Relaxed surfaces of HfTi2ZnAl2Ga6 (Pmmm)

Miller indices refer to the conventional cell with roughly a = 4.0 Å, b = 4.0 Å, c = 11.8 Å. A slab's termination, or an adsorbate's site, needn't be the most stable one. Unless it was free, the lattice is the bulk crystal's, which may come from another functional.

A (113) slab (8 Al, 24 Ga, 4 Hf, 8 Ti and 4 Zn atoms), relaxed in RPBE:
48
Lattice="5.743 0 0 2.7722 14.8306 0 0 0 22.0793" pbc="T T F"
Zn 5.68 11.504 7.188
Ga 4.242 13.957 7.244
Ga 5.758 1.535 7.3
Ga 1.463 4.049 7.303
Ga 4.321 4.053 7.311
Al 4.3 8.972 7.325
Ga 7.143 8.966 7.256
Al 7.074 13.96 7.313
Ga 2.892 6.514 7.354
Hf 2.813 11.479 7.584
Ti 2.893 1.618 7.725
Ti 5.746 6.473 7.719
Ga 1.468 2.419 9.831
Ga 4.393 2.418 9.817
Al 1.504 7.342 9.824
Zn 2.863 9.78 9.804
Al 4.29 12.344 9.797
Ga 7.145 12.321 9.809
Ga 5.692 14.73 9.792
Ga 5.798 4.863 9.861
Ga 4.314 7.327 9.857
Hf 5.733 9.83 9.893
Ti 2.928 4.836 10.026
Ti 2.824 14.792 10.006
Ti 5.823 3.196 12.074
Ti 5.719 13.151 12.053
Ga 4.408 0.738 12.248
Hf 2.915 8.158 12.187
Ga 4.334 10.66 12.222
Ga 2.849 13.125 12.219
Ga 1.483 0.739 12.262
Ga 2.955 3.257 12.288
Al 4.357 5.643 12.282
Ga 1.503 5.666 12.27
Zn 5.785 8.208 12.275
Al 7.144 10.646 12.255
Ti 2.983 1.539 14.354
Ti 2.901 11.514 14.36
Hf 5.834 6.509 14.495
Ga 5.755 11.473 14.726
Ga 5.861 1.622 14.78
Al 1.573 4.028 14.767
Ga 4.406 4.031 14.835
Al 4.348 9.015 14.754
Ga 7.248 9.021 14.823
Ga 4.327 13.934 14.768
Ga 7.184 13.939 14.776
Zn 2.967 6.484 14.891

A (113) slab with H added as an adsorbate (16 Al, 48 Ga, 1 H, 8 Hf, 16 Ti and 8 Zn atoms), relaxed in RPBE with the first 48 atoms held:
97
Lattice="11.4859 0 0 2.7722 14.8306 0 0 0 22.0793" pbc="T T F"
Zn 5.68 11.504 5.938
Zn 11.423 11.504 5.938
Ga 5.758 1.535 6.05
Ga 11.501 1.535 6.05
Ga 7.143 8.966 6.006
Ga 12.886 8.966 6.006
Ga 4.242 13.957 5.994
Ga 9.985 13.957 5.994
Ga 1.463 4.049 6.053
Ga 7.206 4.049 6.053
Ga 4.321 4.053 6.061
Ga 10.064 4.053 6.061
Ga 2.892 6.514 6.104
Ga 8.635 6.514 6.104
Al 4.3 8.972 6.075
Al 10.043 8.972 6.075
Al 7.074 13.96 6.063
Al 12.817 13.96 6.063
Hf 2.813 11.479 6.334
Hf 8.556 11.479 6.334
Ti 2.893 1.618 6.475
Ti 8.636 1.618 6.475
Ti 5.746 6.473 6.469
Ti 11.489 6.473 6.469
Al 4.29 12.344 8.547
Al 10.033 12.344 8.547
Ga 5.692 14.73 8.542
Ga 11.435 14.73 8.542
Ga 1.468 2.419 8.581
Ga 4.393 2.418 8.567
Ga 7.211 2.419 8.581
Ga 10.136 2.418 8.567
Ga 5.798 4.863 8.611
Ga 11.541 4.863 8.611
Al 1.504 7.342 8.574
Ga 4.314 7.327 8.607
Al 7.247 7.342 8.574
Ga 10.057 7.327 8.607
Zn 2.863 9.78 8.554
Hf 5.733 9.83 8.643
Zn 8.606 9.78 8.554
Hf 11.476 9.83 8.643
Ga 7.145 12.321 8.559
Ga 12.888 12.321 8.559
Ti 2.928 4.836 8.776
Ti 8.671 4.836 8.776
Ti 2.824 14.792 8.756
Ti 8.567 14.792 8.756
Ti 5.822 3.196 10.825
Ti 11.563 3.198 10.825
Ti 11.464 13.15 10.804
Ti 5.72 13.152 10.804
Hf 2.92 8.156 10.939
Hf 8.667 8.157 10.933
Ga 4.327 10.682 10.933
Ga 1.48 0.739 11.009
Ga 4.408 0.739 10.992
Ga 7.225 0.74 11.007
Ga 10.147 0.742 10.994
Ga 2.951 3.253 11.037
Ga 8.694 3.258 11.035
Al 4.355 5.638 11.046
Al 10.091 5.64 11.027
Ga 1.483 5.664 10.99
Ga 7.224 5.679 11.018
Zn 5.792 8.21 11.035
Zn 11.533 8.201 11.019
Al 7.148 10.644 11.006
Al 12.889 10.641 11.003
Ga 10.085 10.66 10.967
Ga 2.848 13.127 10.964
Ga 8.595 13.123 10.965
Ti 2.979 1.527 13.1
Ti 8.72 1.542 13.101
Ti 2.918 11.514 13.106
Ti 8.665 11.516 13.108
Hf 11.571 6.497 13.238
Hf 5.802 6.531 13.292
Al 4.393 9.106 13.396
Ga 5.867 1.613 13.535
Ga 11.589 1.605 13.538
Al 1.541 3.977 13.516
Al 7.302 4.031 13.505
Zn 2.885 6.368 13.548
Al 10.107 9.015 13.495
Ga 13.016 8.997 13.549
Ga 5.795 11.5 13.482
Ga 11.514 11.463 13.488
Ga 4.327 13.936 13.519
Ga 7.192 13.947 13.526
Ga 10.077 13.933 13.517
Ga 12.926 13.935 13.525
Ga 4.406 3.988 13.585
Ga 10.135 4.028 13.587
Zn 8.694 6.481 13.618
Ga 7.285 9.041 13.575
H 4.38 7.475 14.377

A (113) slab with H added as an adsorbate (16 Al, 48 Ga, 1 H, 8 Hf, 16 Ti and 8 Zn atoms), relaxed in RPBE with the first 48 atoms held:
97
Lattice="11.4859 0 0 2.7722 14.8306 0 0 0 22.0793" pbc="T T F"
Zn 5.68 11.504 5.938
Zn 11.423 11.504 5.938
Ga 5.758 1.535 6.05
Ga 11.501 1.535 6.05
Ga 7.143 8.966 6.006
Ga 12.886 8.966 6.006
Ga 4.242 13.957 5.994
Ga 9.985 13.957 5.994
Ga 1.463 4.049 6.053
Ga 7.206 4.049 6.053
Ga 4.321 4.053 6.061
Ga 10.064 4.053 6.061
Ga 2.892 6.514 6.104
Ga 8.635 6.514 6.104
Al 4.3 8.972 6.075
Al 10.043 8.972 6.075
Al 7.074 13.96 6.063
Al 12.817 13.96 6.063
Hf 2.813 11.479 6.334
Hf 8.556 11.479 6.334
Ti 2.893 1.618 6.475
Ti 8.636 1.618 6.475
Ti 5.746 6.473 6.469
Ti 11.489 6.473 6.469
Al 4.29 12.344 8.547
Al 10.033 12.344 8.547
Ga 5.692 14.73 8.542
Ga 11.435 14.73 8.542
Ga 1.468 2.419 8.581
Ga 4.393 2.418 8.567
Ga 7.211 2.419 8.581
Ga 10.136 2.418 8.567
Ga 5.798 4.863 8.611
Ga 11.541 4.863 8.611
Al 1.504 7.342 8.574
Ga 4.314 7.327 8.607
Al 7.247 7.342 8.574
Ga 10.057 7.327 8.607
Zn 2.863 9.78 8.554
Hf 5.733 9.83 8.643
Zn 8.606 9.78 8.554
Hf 11.476 9.83 8.643
Ga 7.145 12.321 8.559
Ga 12.888 12.321 8.559
Ti 2.928 4.836 8.776
Ti 8.671 4.836 8.776
Ti 2.824 14.792 8.756
Ti 8.567 14.792 8.756
Ti 5.824 3.199 10.83
Ti 11.565 3.204 10.836
Ti 11.462 13.149 10.803
Ti 5.718 13.151 10.803
Hf 2.903 8.164 10.932
Hf 8.649 8.155 10.947
Ga 1.478 0.743 11.008
Ga 4.404 0.742 10.99
Ga 7.222 0.736 11.009
Ga 10.15 0.739 10.994
Ga 8.712 3.241 11.01
Ga 2.958 3.259 11.037
Al 10.105 5.646 11.028
Ga 1.508 5.667 11.012
Al 4.364 5.653 11.027
Ga 7.26 5.658 11.016
Zn 5.775 8.19 11.017
Zn 11.52 8.205 11.018
Al 7.143 10.643 10.997
Al 12.883 10.647 11.002
Ga 4.336 10.658 10.967
Ga 10.076 10.663 10.962
Ga 2.848 13.123 10.964
Ga 8.59 13.124 10.962
Ti 2.975 1.536 13.1
Ti 8.724 1.542 13.102
Ti 2.907 11.511 13.107
Ti 8.648 11.519 13.102
Hf 11.594 6.512 13.244
Hf 5.876 6.483 13.259
Al 7.245 3.893 13.426
Ga 11.6 1.636 13.537
Al 1.569 4.027 13.518
Al 4.358 8.999 13.498
Ga 7.245 9.067 13.537
Al 10.127 9.066 13.507
Ga 5.745 11.473 13.477
Ga 11.517 11.49 13.474
Ga 4.318 13.942 13.516
Ga 7.169 13.919 13.521
Ga 10.07 13.934 13.516
Ga 12.926 13.946 13.528
Ga 5.817 1.559 13.551
Ga 4.393 4.014 13.578
Ga 10.133 4.051 13.574
Zn 2.984 6.475 13.628
Zn 8.825 6.656 13.631
Ga 13.006 9.025 13.572
H 7.398 5.616 14.278

A (113) slab with N added as an adsorbate (16 Al, 48 Ga, 8 Hf, 1 N, 16 Ti and 8 Zn atoms), relaxed in RPBE with the first 48 atoms held:
97
Lattice="11.4859 0 0 2.7722 14.8306 0 0 0 22.0793" pbc="T T F"
Zn 5.68 11.504 5.938
Zn 11.423 11.504 5.938
Ga 5.758 1.535 6.05
Ga 11.501 1.535 6.05
Ga 7.143 8.966 6.006
Ga 12.886 8.966 6.006
Ga 4.242 13.957 5.994
Ga 9.985 13.957 5.994
Ga 1.463 4.049 6.053
Ga 7.206 4.049 6.053
Ga 4.321 4.053 6.061
Ga 10.064 4.053 6.061
Ga 2.892 6.514 6.104
Ga 8.635 6.514 6.104
Al 4.3 8.972 6.075
Al 10.043 8.972 6.075
Al 7.074 13.96 6.063
Al 12.817 13.96 6.063
Hf 2.813 11.479 6.334
Hf 8.556 11.479 6.334
Ti 2.893 1.618 6.475
Ti 8.636 1.618 6.475
Ti 5.746 6.473 6.469
Ti 11.489 6.473 6.469
Al 4.29 12.344 8.547
Al 10.033 12.344 8.547
Ga 5.692 14.73 8.542
Ga 11.435 14.73 8.542
Ga 1.468 2.419 8.581
Ga 4.393 2.418 8.567
Ga 7.211 2.419 8.581
Ga 10.136 2.418 8.567
Ga 5.798 4.863 8.611
Ga 11.541 4.863 8.611
Al 1.504 7.342 8.574
Ga 4.314 7.327 8.607
Al 7.247 7.342 8.574
Ga 10.057 7.327 8.607
Zn 2.863 9.78 8.554
Hf 5.733 9.83 8.643
Zn 8.606 9.78 8.554
Hf 11.476 9.83 8.643
Ga 7.145 12.321 8.559
Ga 12.888 12.321 8.559
Ti 2.928 4.836 8.776
Ti 8.671 4.836 8.776
Ti 2.824 14.792 8.756
Ti 8.567 14.792 8.756
Ti 5.825 3.199 10.821
Ti 11.564 3.193 10.82
Ti 11.459 13.146 10.81
Ti 5.717 13.162 10.807
Zn 5.791 8.141 10.93
Ga 2.843 13.131 10.95
Ga 8.589 13.13 10.947
Ga 1.483 0.747 11
Ga 4.404 0.748 10.99
Ga 7.226 0.743 11.006
Ga 10.142 0.741 10.992
Ga 2.958 3.263 11.032
Ga 8.696 3.256 11.035
Al 4.374 5.632 11.017
Al 10.111 5.64 11.009
Ga 1.485 5.661 10.994
Ga 7.231 5.65 11.005
Hf 2.937 8.145 10.983
Hf 8.64 8.147 10.975
Zn 11.53 8.209 11.021
Al 12.89 10.635 11.017
Ga 4.337 10.663 10.971
Al 7.136 10.651 11.005
Ga 10.071 10.654 10.98
Ti 8.718 1.547 13.1
Ti 2.975 1.56 13.095
Ti 2.897 11.577 13.118
Ti 8.637 11.578 13.116
Hf 11.571 6.501 13.243
Hf 5.827 6.613 13.324
Zn 2.9 6.367 13.425
Ga 5.859 1.641 13.531
Ga 11.588 1.634 13.52
Al 1.547 3.996 13.518
Al 7.29 4.013 13.527
Zn 8.75 6.395 13.457
Al 10.115 9.028 13.509
Ga 11.499 11.507 13.478
Ga 5.736 11.644 13.452
Ga 4.304 14.006 13.509
Ga 7.188 14.005 13.517
Ga 10.066 13.97 13.511
Ga 12.917 13.97 13.533
Ga 4.405 4.02 13.612
Ga 10.135 4.014 13.594
Ga 12.981 9.032 13.61
Al 4.276 9.235 13.583
Ga 7.338 9.318 13.692
N 5.749 8.336 14.328

A (113) slab with N added as an adsorbate (16 Al, 48 Ga, 8 Hf, 1 N, 16 Ti and 8 Zn atoms), relaxed in RPBE with the first 48 atoms held:
97
Lattice="11.4859 0 0 2.7722 14.8306 0 0 0 22.0793" pbc="T T F"
Zn 5.68 11.504 5.938
Zn 11.423 11.504 5.938
Ga 5.758 1.535 6.05
Ga 11.501 1.535 6.05
Ga 7.143 8.966 6.006
Ga 12.886 8.966 6.006
Ga 4.242 13.957 5.994
Ga 9.985 13.957 5.994
Ga 1.463 4.049 6.053
Ga 7.206 4.049 6.053
Ga 4.321 4.053 6.061
Ga 10.064 4.053 6.061
Ga 2.892 6.514 6.104
Ga 8.635 6.514 6.104
Al 4.3 8.972 6.075
Al 10.043 8.972 6.075
Al 7.074 13.96 6.063
Al 12.817 13.96 6.063
Hf 2.813 11.479 6.334
Hf 8.556 11.479 6.334
Ti 2.893 1.618 6.475
Ti 8.636 1.618 6.475
Ti 5.746 6.473 6.469
Ti 11.489 6.473 6.469
Al 4.29 12.344 8.547
Al 10.033 12.344 8.547
Ga 5.692 14.73 8.542
Ga 11.435 14.73 8.542
Ga 1.468 2.419 8.581
Ga 4.393 2.418 8.567
Ga 7.211 2.419 8.581
Ga 10.136 2.418 8.567
Ga 5.798 4.863 8.611
Ga 11.541 4.863 8.611
Al 1.504 7.342 8.574
Ga 4.314 7.327 8.607
Al 7.247 7.342 8.574
Ga 10.057 7.327 8.607
Zn 2.863 9.78 8.554
Hf 5.733 9.83 8.643
Zn 8.606 9.78 8.554
Hf 11.476 9.83 8.643
Ga 7.145 12.321 8.559
Ga 12.888 12.321 8.559
Ti 2.928 4.836 8.776
Ti 8.671 4.836 8.776
Ti 2.824 14.792 8.756
Ti 8.567 14.792 8.756
Ti 5.819 3.191 10.805
Ti 11.57 3.216 10.842
Ti 5.711 13.127 10.817
Ti 11.461 13.168 10.797
Hf 8.656 8.16 10.917
Ga 1.481 0.742 11.006
Ga 4.401 0.724 10.988
Ga 7.223 0.751 11.008
Ga 10.149 0.754 10.995
Ga 2.956 3.245 11.016
Ga 8.683 3.273 11.046
Al 10.078 5.649 11.026
Ga 1.508 5.674 11.023
Ga 7.223 5.681 11.038
Hf 2.906 8.165 10.965
Zn 11.517 8.211 11.01
Al 7.157 10.643 10.987
Ga 4.327 10.657 10.966
Ga 10.085 10.675 10.959
Al 12.882 10.662 10.983
Ga 2.842 13.132 10.956
Ga 8.589 13.129 10.961
Al 4.36 5.646 11.06
Zn 5.772 8.2 11.075
Ti 2.976 1.53 13.088
Ti 8.725 1.551 13.105
Ti 8.652 11.533 13.095
Ti 2.876 11.55 13.102
Hf 11.543 6.514 13.238
Hf 5.688 6.589 13.41
Ga 5.867 1.615 13.517
Ga 11.599 1.642 13.535
Ga 4.424 3.941 13.491
Al 1.585 4.044 13.509
Al 7.293 4.041 13.541
Al 10.083 9.033 13.477
Ga 7.332 9.081 13.505
Ga 12.893 9.065 13.495
Ga 5.767 11.47 13.469
Ga 11.485 11.496 13.47
Ga 7.174 13.947 13.532
Ga 10.064 13.947 13.514
Ga 4.318 13.951 13.52
Ga 12.913 13.965 13.524
Ga 10.128 4.045 13.594
Zn 8.664 6.495 13.65
Al 4.213 9.188 13.703
Zn 2.731 6.517 14.029
N 4.372 7.537 14.534

A (113) slab (16 Al, 48 Ga, 8 Hf, 16 Ti and 8 Zn atoms), relaxed in RPBE with the first 48 atoms held:
96
Lattice="11.4859 0 0 2.7722 14.8306 0 0 0 22.0793" pbc="T T F"
Zn 5.68 11.504 5.938
Zn 11.423 11.504 5.938
Ga 5.758 1.535 6.05
Ga 11.501 1.535 6.05
Ga 7.143 8.966 6.006
Ga 12.886 8.966 6.006
Ga 4.242 13.957 5.994
Ga 9.985 13.957 5.994
Ga 1.463 4.049 6.053
Ga 7.206 4.049 6.053
Ga 4.321 4.053 6.061
Ga 10.064 4.053 6.061
Ga 2.892 6.514 6.104
Ga 8.635 6.514 6.104
Al 4.3 8.972 6.075
Al 10.043 8.972 6.075
Al 7.074 13.96 6.063
Al 12.817 13.96 6.063
Hf 2.813 11.479 6.334
Hf 8.556 11.479 6.334
Ti 2.893 1.618 6.475
Ti 8.636 1.618 6.475
Ti 5.746 6.473 6.469
Ti 11.489 6.473 6.469
Al 4.29 12.344 8.547
Al 10.033 12.344 8.547
Ga 5.692 14.73 8.542
Ga 11.435 14.73 8.542
Ga 1.468 2.419 8.581
Ga 4.393 2.418 8.567
Ga 7.211 2.419 8.581
Ga 10.136 2.418 8.567
Ga 5.798 4.863 8.611
Ga 11.541 4.863 8.611
Al 1.504 7.342 8.574
Ga 4.314 7.327 8.607
Al 7.247 7.342 8.574
Ga 10.057 7.327 8.607
Zn 2.863 9.78 8.554
Hf 5.733 9.83 8.643
Zn 8.606 9.78 8.554
Hf 11.476 9.83 8.643
Ga 7.145 12.321 8.559
Ga 12.888 12.321 8.559
Ti 2.928 4.836 8.776
Ti 8.671 4.836 8.776
Ti 2.824 14.792 8.756
Ti 8.567 14.792 8.756
Ti 5.822 3.198 10.823
Ti 11.566 3.198 10.821
Ti 5.718 13.151 10.8
Ti 11.462 13.152 10.801
Hf 2.915 8.155 10.936
Hf 8.658 8.156 10.936
Ga 1.481 0.741 11.01
Ga 4.407 0.741 10.996
Ga 7.224 0.742 11.009
Ga 10.149 0.742 10.993
Ga 2.954 3.256 11.037
Ga 8.697 3.256 11.036
Al 4.356 5.642 11.031
Al 10.1 5.643 11.032
Ga 1.503 5.664 11.022
Ga 7.245 5.665 11.019
Zn 5.784 8.209 11.025
Zn 11.527 8.208 11.024
Al 7.145 10.644 11.001
Al 12.888 10.643 11.001
Ga 4.333 10.661 10.969
Ga 10.077 10.66 10.971
Ga 2.847 13.124 10.967
Ga 8.591 13.125 10.967
Ti 2.978 1.54 13.102
Ti 8.722 1.538 13.1
Ti 2.9 11.515 13.108
Ti 8.642 11.516 13.108
Hf 5.83 6.51 13.241
Hf 11.574 6.511 13.242
Ga 5.861 1.625 13.532
Ga 11.605 1.625 13.533
Al 1.57 4.032 13.521
Al 7.315 4.03 13.518
Al 4.345 9.015 13.505
Al 10.087 9.016 13.508
Ga 5.754 11.474 13.475
Ga 11.497 11.474 13.476
Ga 4.323 13.939 13.516
Ga 7.177 13.943 13.526
Ga 10.064 13.939 13.515
Ga 12.921 13.942 13.523
Ga 4.407 4.03 13.578
Ga 10.149 4.032 13.578
Zn 2.965 6.482 13.638
Zn 8.707 6.48 13.63
Ga 7.24 9.026 13.57
Ga 12.982 9.027 13.572
